Relaxed structures: MnCl2Br2

In MnCl2Br2, one Mn atom in 6 was replaced by Nb, Re or Bi. All runs used one cell of 30 atoms, in which the atoms and the lattice relaxed.

MnCl2Br2 (P-1), spin-polarized, relaxed in r2SCAN+rVV10:
{"group": "P-1", "cell": {"a": 5.916, "b": 6.901, "c": 6.905, "alpha": 63.58, "beta": 89.48, "gamma": 89.46}, "sites": [["Br", "2i", 0.1068, 0.5242, 0.2303], ["Br", "2i", 0.3934, 0.7697, 0.4755], ["Cl", "2i", 0.071, 0.9993, 0.782], ["Cl", "2i", 0.4289, 0.2182, 0.0005], ["Mn", "2i", 0.25, 0.8673, 0.1327]]}

Nb substituting for Mn in MnCl2Br2 (P-1), 1 in 6, spin-polarized, relaxed in r2SCAN+rVV10:
30
Lattice="5.9142 -3.6414 -5.9915 -5.8765 -3.6758 -6.0364 0.0493 7.3227 -6.0111" pbc="T T T"
Cl 1.351 -0.742 -15.375
Cl -1.233 0.902 -14.52
Mn 0.08 -0.954 -13.478
Br 1.523 -2.567 -12.653
Cl 1.339 0.799 -12.389
Cl -1.211 -0.825 -11.604
Br -1.49 -4.516 -11.468
Br -1.429 2.529 -11.38
Cl 4.568 3.03 -11.44
Nb -0.044 -6.174 -10.563
Mn 0.033 0.962 -10.501
Br 1.585 -4.628 -9.667
Br -4.399 -1.118 -9.673
Br 1.432 2.586 -9.63
Cl 1.331 -0.783 -9.418
Cl -1.256 0.76 -8.616
Br -1.399 -2.577 -8.382
Br 4.518 1.166 -8.386
Br -1.506 4.584 -8.313
Mn 0.057 6.198 -7.641
Mn 0.051 -0.967 -7.525
Br 1.492 -2.59 -6.681
Br 1.466 4.62 -6.664
Cl 1.29 0.818 -6.484
Cl -4.52 -2.954 -6.426
Cl -1.215 -0.83 -5.627
Br -1.417 2.519 -5.328
Mn 0.085 0.917 -4.52
Cl 1.436 -0.764 -3.597
Cl -1.213 0.682 -2.636

Nb substituting for Mn in MnCl2Br2 (P-1), 1 in 6, spin-polarized, relaxed in rVV10:
30
Lattice="5.8491 -3.6366 -6.0009 -5.9254 -3.7791 -6.0923 0.0925 7.3209 -5.9821" pbc="T T T"
Cl -1.294 0.753 -14.578
Mn 0.027 -1.075 -13.53
Br 1.493 -2.686 -12.695
Cl 1.314 0.7 -12.434
Cl -1.263 -0.916 -11.624
Br -1.586 -4.575 -11.525
Br -1.47 2.475 -11.454
Cl 4.654 3.037 -11.511
Nb -0.039 -6.217 -10.649
Mn -0.001 0.914 -10.537
Br -4.457 -1.203 -9.709
Br 1.442 2.532 -9.673
Br 1.448 -4.621 -9.548
Cl 1.31 -0.852 -9.418
Cl -4.511 2.79 -9.435
Cl -1.307 0.719 -8.633
Br -1.454 -2.64 -8.391
Br 4.492 1.145 -8.396
Br -1.622 4.434 -8.331
Mn -0.021 6.059 -7.737
Mn 0.006 -1.026 -7.518
Br 1.47 4.6 -6.695
Br 1.461 -2.62 -6.602
Cl 1.261 0.813 -6.487
Cl -4.394 -2.881 -6.423
Cl -1.282 -0.831 -5.608
Br -1.467 2.559 -5.32
Mn 0.043 0.952 -4.52
Cl 1.413 -0.769 -3.525
Cl -1.272 0.644 -2.622

Re substituting for Mn in MnCl2Br2 (P-1), 1 in 6, spin-polarized, relaxed in r2SCAN+rVV10:
30
Lattice="5.8551 -3.5944 -5.9179 -5.9032 -3.6767 -6.0198 0.0515 7.2586 -5.961" pbc="T T T"
Cl -1.308 0.82 -14.449
Mn -0.01 -0.981 -13.38
Br 1.413 -2.611 -12.529
Cl 1.278 0.769 -12.331
Cl -1.292 -0.808 -11.485
Cl 4.618 2.904 -11.447
Br -1.529 -4.645 -11.346
Br -1.448 2.556 -11.298
Re -0.034 -6.282 -10.446
Mn -0.007 0.954 -10.427
Br 1.48 -4.653 -9.561
Br -4.436 -1.139 -9.649
Br 1.442 2.561 -9.581
Cl -4.557 2.807 -9.399
Cl 1.289 -0.789 -9.349
Cl 4.6 -2.809 -8.493
Cl -1.29 0.783 -8.538
Br -1.419 -2.594 -8.343
Br 4.45 1.131 -8.293
Br -1.437 4.675 -8.314
Mn 0.001 -0.974 -7.46
Mn 0.054 6.27 -7.497
Br 1.451 -2.576 -6.592
Br 1.461 4.669 -6.579
Cl -4.556 -2.878 -6.472
Cl 1.272 0.789 -6.394
Cl -1.285 -0.808 -5.57
Br -1.442 2.554 -5.327
Mn 0.009 0.945 -4.488
Cl 1.285 -0.829 -3.441

Re substituting for Mn in MnCl2Br2 (P-1), 1 in 6, spin-polarized, relaxed in rVV10:
30
Lattice="5.8374 -3.5983 -5.9511 -5.8854 -3.648 -6.0735 0.0213 7.244 -6.0106" pbc="T T T"
Cl -1.349 0.826 -14.549
Mn -0.026 -1.01 -13.477
Br 1.428 -2.626 -12.623
Cl 1.272 0.781 -12.43
Cl -1.316 -0.813 -11.568
Cl 4.552 2.867 -11.536
Br -1.561 -4.588 -11.432
Br -1.486 2.585 -11.395
Re -0.036 -6.243 -10.522
Mn -0.021 0.99 -10.506
Br -4.409 -1.079 -9.72
Br 1.497 -4.586 -9.626
Br 1.449 2.596 -9.647
Cl -4.544 2.812 -9.482
Cl 1.286 -0.784 -9.423
Cl -1.317 0.796 -8.599
Cl 4.563 -2.811 -8.539
Br -1.456 -2.61 -8.41
Br 4.399 1.078 -8.353
Br -1.482 4.629 -8.396
Mn 0.02 6.22 -7.566
Mn -0.014 -0.995 -7.515
Br 1.459 -2.592 -6.633
Br 1.454 4.633 -6.627
Cl -4.531 -2.845 -6.543
Cl 1.27 0.805 -6.445
Cl -1.311 -0.804 -5.607
Br -1.479 2.587 -5.368
Mn -0.003 0.982 -4.522
Cl 1.29 -0.834 -3.469

Bi substituting for Mn in MnCl2Br2 (P-1), 1 in 6, spin-polarized, relaxed in r2SCAN+rVV10:
30
Lattice="5.8248 -3.4529 -6.2266 -5.9174 -3.8209 -6.1741 0.2935 7.3275 -6.2231" pbc="T T T"
Bi 0.238 0.962 -17.04
Cl -1.088 0.761 -14.715
Mn 0.155 -1.027 -13.716
Br 1.426 -2.701 -12.698
Cl 1.409 0.76 -12.607
Cl 4.603 3.012 -12.572
Cl -1.181 -0.799 -11.82
Br -1.414 2.528 -11.691
Br -1.65 -4.417 -11.537
Mn 0.057 0.957 -10.777
Br -4.368 -1.216 -10.095
Br 1.433 2.648 -9.906
Br 1.875 -4.662 -9.814
Cl 1.388 -0.705 -9.643
Cl -4.187 2.44 -9.166
Br -1.077 4.741 -9.133
Cl -1.225 0.796 -8.885
Br -1.286 -2.56 -8.611
Br 4.615 1.279 -8.547
Mn 0.085 -0.899 -7.759
Br 1.55 4.757 -7.059
Cl -4.588 -3.069 -7.043
Br 1.533 -2.464 -6.862
Cl 1.323 0.908 -6.702
Cl -1.207 -0.701 -5.897
Br -1.356 2.676 -5.606
Mn 0.082 1.041 -4.796
Cl 1.301 -0.764 -3.702
Cl -1.234 0.857 -2.913
Mn -0.022 -0.882 -1.819

Bi substituting for Mn in MnCl2Br2 (P-1), 1 in 6, spin-polarized, relaxed in rVV10:
30
Lattice="5.8302 -3.4309 -6.2232 -5.9295 -3.835 -6.1556 0.3245 7.3261 -6.216" pbc="T T T"
Cl -1.138 0.773 -14.712
Mn 0.146 -1.041 -13.755
Br 1.446 -2.716 -12.742
Cl 1.427 0.776 -12.626
Cl 4.689 2.976 -12.492
Cl -1.178 -0.806 -11.819
Br -1.414 2.556 -11.699
Br -1.724 -4.302 -11.622
Bi -0.065 -6.235 -10.813
Mn 0.065 0.979 -10.776
Br -4.354 -1.206 -10.031
Br 1.458 2.668 -9.858
Br 1.863 -4.542 -9.718
Cl 1.41 -0.714 -9.633
Cl -4.206 2.432 -9.247
Br -1 4.696 -9.122
Cl -1.244 0.787 -8.879
Br -1.295 -2.597 -8.613
Br 4.585 1.289 -8.62
Mn 0.087 -0.934 -7.734
Cl -4.507 -3.12 -6.993
Br 1.658 4.688 -6.991
Br 1.551 -2.485 -6.807
Cl 1.312 0.926 -6.697
Cl -1.226 -0.706 -5.862
Br -1.391 2.694 -5.564
Mn 0.084 1.065 -4.756
Cl 1.352 -0.78 -3.687
Cl -1.201 0.845 -2.837
Mn 0.034 -0.96 -1.779
